Relaxed surfaces of Pt2Re (P63/mmc)

Miller indices refer to the conventional cell with roughly a = 2.8 Å, c = 13.6 Å. A slab's termination, or an adsorbate's site, needn't be the most stable one. Unless it was free, the lattice is the bulk crystal's, which may come from another functional.

A (0001) slab (4 Pt and 2 Re atoms), relaxed in RPBE:
6
Lattice="2.8213 0 0 -1.4106 2.4433 0 0 0 25.6373" pbc="T T F"
Pt 1.411 0.814 7.258
Re 0 0 9.439
Pt 1.411 0.814 11.596
Pt 0 1.629 14.042
Re 0 0 16.198
Pt 0 1.629 18.38

A (0001) slab with H added as an adsorbate (1 H, 16 Pt and 8 Re atoms), relaxed in RPBE with the first 16 atoms held:
25
Lattice="5.6425 0 0 -2.8213 4.8866 0 0 0 25.6373" pbc="T T F"
Pt 1.411 0.814 6.008
Pt 4.232 0.814 6.008
Pt 0 3.258 6.008
Pt 2.821 3.258 6.008
Re 0 0 8.189
Re 2.821 0 8.189
Re -1.411 2.443 8.189
Re 1.411 2.443 8.189
Pt 1.411 0.814 10.346
Pt 4.232 0.814 10.346
Pt 0 3.258 10.346
Pt 2.821 3.258 10.346
Pt 0 1.629 12.792
Pt 2.821 1.629 12.792
Pt -1.411 4.072 12.792
Pt 1.411 4.072 12.792
Re 2.821 0 14.941
Re 1.428 2.453 14.945
Re 4.215 2.454 14.945
Re 2.821 4.866 14.945
Pt 0 1.629 17.139
Pt 2.822 1.629 17.112
Pt -1.411 4.072 17.112
Pt 1.411 4.072 17.112
H 0 1.629 18.744

A (0001) slab with H added as an adsorbate (1 H, 16 Pt and 8 Re atoms), relaxed in RPBE with the first 16 atoms held:
25
Lattice="5.6425 0 0 -2.8213 4.8866 0 0 0 25.6373" pbc="T T F"
Pt 1.411 0.814 6.008
Pt 4.232 0.814 6.008
Pt 0 3.258 6.008
Pt 2.821 3.258 6.008
Re 0 0 8.189
Re 2.821 0 8.189
Re -1.411 2.443 8.189
Re 1.411 2.443 8.189
Pt 1.411 0.814 10.346
Pt 4.232 0.814 10.346
Pt 0 3.258 10.346
Pt 2.821 3.258 10.346
Pt 0 1.629 12.792
Pt 2.821 1.629 12.792
Pt -1.411 4.072 12.792
Pt 1.411 4.072 12.792
Re 1.411 2.453 14.934
Re 0.009 4.882 14.934
Re 2.813 4.882 14.934
Re -1.411 2.443 14.98
Pt 0.007 1.625 17.132
Pt 2.814 1.625 17.132
Pt -1.411 4.081 17.132
Pt 1.411 4.072 17.099
H 1.411 0.814 18.202

A (0001) slab with H added as an adsorbate (1 H, 16 Pt and 8 Re atoms), relaxed in RPBE with the first 16 atoms held:
25
Lattice="5.6425 0 0 -2.8213 4.8866 0 0 0 25.6373" pbc="T T F"
Pt 1.411 0.814 6.008
Pt 4.232 0.814 6.008
Pt 0 3.258 6.008
Pt 2.821 3.258 6.008
Re 0 0 8.189
Re 2.821 0 8.189
Re -1.411 2.443 8.189
Re 1.411 2.443 8.189
Pt 1.411 0.814 10.346
Pt 4.232 0.814 10.346
Pt 0 3.258 10.346
Pt 2.821 3.258 10.346
Pt 0 1.629 12.792
Pt 2.821 1.629 12.792
Pt -1.411 4.072 12.792
Pt 1.411 4.072 12.792
Re 1.41 2.449 14.938
Re 0.005 4.883 14.938
Re 2.806 4.878 14.931
Re -1.399 2.45 14.972
Pt 0.018 1.607 17.142
Pt 2.838 1.638 17.098
Pt -1.421 4.099 17.142
Pt 1.389 4.06 17.105
H 0.916 0.529 18.328

A (0001) slab with CO added as an adsorbate (1 C, 1 O, 16 Pt and 8 Re atoms), relaxed in RPBE with the first 16 atoms held:
26
Lattice="5.6425 0 0 -2.8213 4.8866 0 0 0 25.6373" pbc="T T F"
Pt 1.411 0.814 6.008
Pt 4.232 0.814 6.008
Pt 0 3.258 6.008
Pt 2.821 3.258 6.008
Re 0 0 8.189
Re 2.821 0 8.189
Re -1.411 2.443 8.189
Re 1.411 2.443 8.189
Pt 1.411 0.814 10.346
Pt 4.232 0.814 10.346
Pt 0 3.258 10.346
Pt 2.821 3.258 10.346
Pt 0 1.629 12.792
Pt 2.821 1.629 12.792
Pt -1.411 4.072 12.792
Pt 1.411 4.072 12.792
Re 2.818 0.001 14.914
Re 1.409 2.444 14.955
Re 4.229 2.445 14.957
Re 2.819 4.885 14.955
Pt 2.815 1.631 17.089
Pt -1.417 4.075 17.089
Pt 1.404 4.074 17.087
Pt -0.007 1.631 17.335
C -0.016 1.645 19.228
O -0.021 1.652 20.384

A (0001) slab with CO added as an adsorbate (1 C, 1 O, 16 Pt and 8 Re atoms), relaxed in RPBE with the first 16 atoms held:
26
Lattice="5.6425 0 0 -2.8213 4.8866 0 0 0 25.6373" pbc="T T F"
Pt 1.411 0.814 6.008
Pt 4.232 0.814 6.008
Pt 0 3.258 6.008
Pt 2.821 3.258 6.008
Re 0 0 8.189
Re 2.821 0 8.189
Re -1.411 2.443 8.189
Re 1.411 2.443 8.189
Pt 1.411 0.814 10.346
Pt 4.232 0.814 10.346
Pt 0 3.258 10.346
Pt 2.821 3.258 10.346
Pt 0 1.629 12.792
Pt 2.821 1.629 12.792
Pt -1.411 4.072 12.792
Pt 1.411 4.072 12.792
Re 2.82 0.014 14.932
Re 4.219 2.438 14.932
Re -2.78 4.863 14.916
Re 1.379 2.463 14.995
Pt 2.789 1.65 17.101
Pt -1.354 4.042 17.1
Pt -0.021 1.58 17.177
Pt 1.445 4.12 17.179
C 4.873 0.447 18.826
O 4.88 0.445 19.998
